Relaxed structures: P63/mmc Tl(0001) on Fm-3m Cu(111)

7 cells of Tl(0001) on 13 of Cu(111), with [41-50] along [3-41]; the film is strained by −1.7% and −1.7% in the plane and +2.1% along its normal. The learned potential PET-MAD placed the film on the substrate, for up to three pairs of terminations. DFT then relaxed up to 6 Å on each side of the interface, with the rest of the substrate held and the rest of the film rigid, and the same atoms of each slab alone.

The interface (Cu78Tl35), relaxed in r2SCAN+rVV10:
113
Lattice="-2.5239 8.7432 0 -6.3098 -6.5574 0 0 0 38.4" pbc="T T F"
Cu -6.309 -3.648 7.207
Cu -3.785 -3.648 7.207
Cu -7.571 -1.462 7.207
Cu -5.047 -1.462 7.207
Cu -2.523 -1.462 7.207
Cu -6.309 0.724 7.207
Cu -3.785 0.724 7.207
Cu -1.261 0.724 7.207
Cu -7.571 2.909 7.207
Cu -5.047 2.909 7.207
Cu -2.523 2.909 7.207
Cu -3.785 5.095 7.207
Cu -2.523 7.281 7.207
Cu -6.31 -5.106 9.235
Cu -5.048 -2.92 9.235
Cu -6.31 -0.734 9.235
Cu -3.786 -0.734 9.235
Cu -1.262 -0.734 9.235
Cu -7.572 1.452 9.235
Cu -5.048 1.452 9.235
Cu -2.524 1.452 9.235
Cu -6.31 3.638 9.235
Cu -3.786 3.638 9.235
Cu -1.262 3.638 9.235
Cu -5.048 5.823 9.235
Cu -2.524 5.823 9.235
Cu -5.043 -4.369 11.267
Cu -6.305 -2.184 11.267
Cu -3.781 -2.184 11.267
Cu -7.567 0.002 11.267
Cu -5.043 0.002 11.267
Cu -2.519 0.002 11.267
Cu -8.829 2.188 11.267
Cu -6.305 2.188 11.267
Cu -3.781 2.188 11.267
Cu -1.257 2.188 11.267
Cu -5.043 4.374 11.267
Cu -2.519 4.374 11.267
Cu -3.781 6.559 11.267
Cu -6.308 -3.624 13.33
Cu -3.793 -3.614 13.319
Cu -7.579 -1.438 13.326
Cu -5.057 -1.436 13.333
Cu -2.53 -1.429 13.325
Cu -6.324 0.742 13.32
Cu -3.793 0.745 13.315
Cu -1.26 0.747 13.325
Cu -7.578 2.931 13.32
Cu -5.056 2.934 13.302
Cu -2.523 2.933 13.311
Cu -3.793 5.128 13.311
Cu -2.532 7.307 13.326
Cu -5.063 1.484 15.334
Cu -2.522 1.484 15.348
Cu -6.319 3.684 15.344
Cu -3.789 3.681 15.32
Cu -6.304 -5.072 15.388
Cu -5.05 -2.875 15.396
Cu -6.325 -0.702 15.39
Cu -3.795 -0.695 15.38
Cu -1.264 -0.691 15.392
Cu -7.587 1.485 15.38
Cu -1.255 3.673 15.368
Cu -5.055 5.881 15.365
Cu -2.532 5.867 15.373
Cu -3.806 2.244 17.324
Cu -5.036 4.415 17.346
Cu -5.035 -4.321 17.441
Cu -5.062 0.077 17.409
Cu -2.548 0.064 17.423
Cu -1.29 2.229 17.402
Cu -6.304 2.258 17.365
Cu -2.541 4.399 17.368
Cu -3.79 6.596 17.443
Cu -6.317 -6.5 17.476
Cu -6.322 -2.14 17.472
Cu -3.783 -2.133 17.463
Cu -7.583 0.054 17.456
Tl -6.452 -4.196 19.853
Tl -5.014 -1.105 19.858
Tl -1.57 -0.764 19.858
Tl -7.003 1.683 19.866
Tl -3.541 2.028 19.912
Tl -5.595 4.854 19.885
Tl -2.129 5.197 19.871
Tl -6.925 -2.462 22.654
Tl -3.504 -2.141 22.663
Tl -5.483 0.66 22.655
Tl -2.045 0.967 22.676
Tl -7.469 3.464 22.652
Tl -4.041 3.79 22.667
Tl -2.604 6.904 22.664
Tl -5.627 -3.737 25.537
Tl -7.61 -0.927 25.537
Tl -4.185 -0.614 25.537
Tl -0.759 -0.302 25.537
Tl -6.168 2.196 25.537
Tl -2.742 2.508 25.537
Tl -4.725 5.318 25.537
Tl -5.803 -1.762 28.36
Tl -2.377 -1.45 28.36
Tl -7.786 1.048 28.36
Tl -4.361 1.36 28.36
Tl -0.935 1.673 28.36
Tl -6.344 4.171 28.36
Tl -2.918 4.483 28.36
Tl -5.624 -3.74 31.214
Tl -7.607 -0.93 31.214
Tl -4.182 -0.617 31.214
Tl -0.756 -0.305 31.214
Tl -6.165 2.193 31.214
Tl -2.739 2.505 31.214
Tl -4.723 5.315 31.214

The strained slab of P63/mmc Tl(0001) alone (Tl35), relaxed in r2SCAN+rVV10:
35
Lattice="-2.5239 8.7432 0 -6.3098 -6.5574 0 0 0 25.6" pbc="T T F"
Tl -6.502 -4.197 7.203
Tl -5.06 -1.074 7.203
Tl -1.634 -0.762 7.203
Tl -7.043 1.736 7.203
Tl -3.618 2.049 7.203
Tl -5.601 4.859 7.203
Tl -2.175 5.171 7.203
Tl -6.829 -2.472 10.021
Tl -3.404 -2.16 10.021
Tl -5.387 0.65 10.021
Tl -1.961 0.963 10.021
Tl -7.37 3.461 10.021
Tl -3.945 3.773 10.021
Tl -2.502 6.896 10.021
Tl -6.516 -4.298 12.8
Tl -5.073 -1.175 12.8
Tl -1.648 -0.863 12.8
Tl -7.056 1.635 12.8
Tl -3.631 1.947 12.8
Tl -5.614 4.758 12.8
Tl -2.189 5.07 12.8
Tl -6.692 -2.323 15.624
Tl -3.266 -2.011 15.624
Tl -5.249 0.799 15.624
Tl -1.824 1.112 15.624
Tl -7.232 3.61 15.624
Tl -3.807 3.922 15.624
Tl -2.365 7.045 15.624
Tl -6.513 -4.301 18.477
Tl -5.07 -1.178 18.477
Tl -1.645 -0.866 18.477
Tl -7.053 1.632 18.477
Tl -3.628 1.944 18.477
Tl -5.611 4.755 18.477
Tl -2.186 5.067 18.477
